Relaxed crystal structures

YAuGe (P63mc), relaxed in PBEsol:
{"group": "P6_3mc", "cell": {"a": 4.413, "c": 7.215}, "sites": [["Y", "2a", 0, 0, 0.25], ["Au", "2b", "1/3", "2/3", 0.0377], ["Ge", "2b", "1/3", "2/3", 0.458]]}

ThPtGe (I41md), no spin, relaxed in r2SCAN:
{"group": "I4_1md", "cell": {"a": 4.173, "c": 15.235}, "sites": [["Th", "4a", 0, 0, 0], ["Pt", "4a", 0, 0, 0.5812], ["Ge", "4a", 0, 0, 0.4175]]}

ScPtGe (P-6m2), no spin, relaxed in r2SCAN:
{"group": "P-6m2", "cell": {"a": 4.301, "c": 6.479}, "sites": [["Sc", "1a", 0, 0, 0], ["Sc", "1b", 0, 0, 0.5], ["Pt", "2h", "1/3", "2/3", 0.2633], ["Ge", "2i", "2/3", "1/3", 0.2189]]}

ThPtGe (P63mc), relaxed in PBEsol:
{"group": "P6_3mc", "cell": {"a": 4.356, "c": 7.73}, "sites": [["Th", "2a", 0, 0, 0.25], ["Pt", "2b", "1/3", "2/3", 0.0251], ["Ge", "2b", "1/3", "2/3", 0.4819]]}
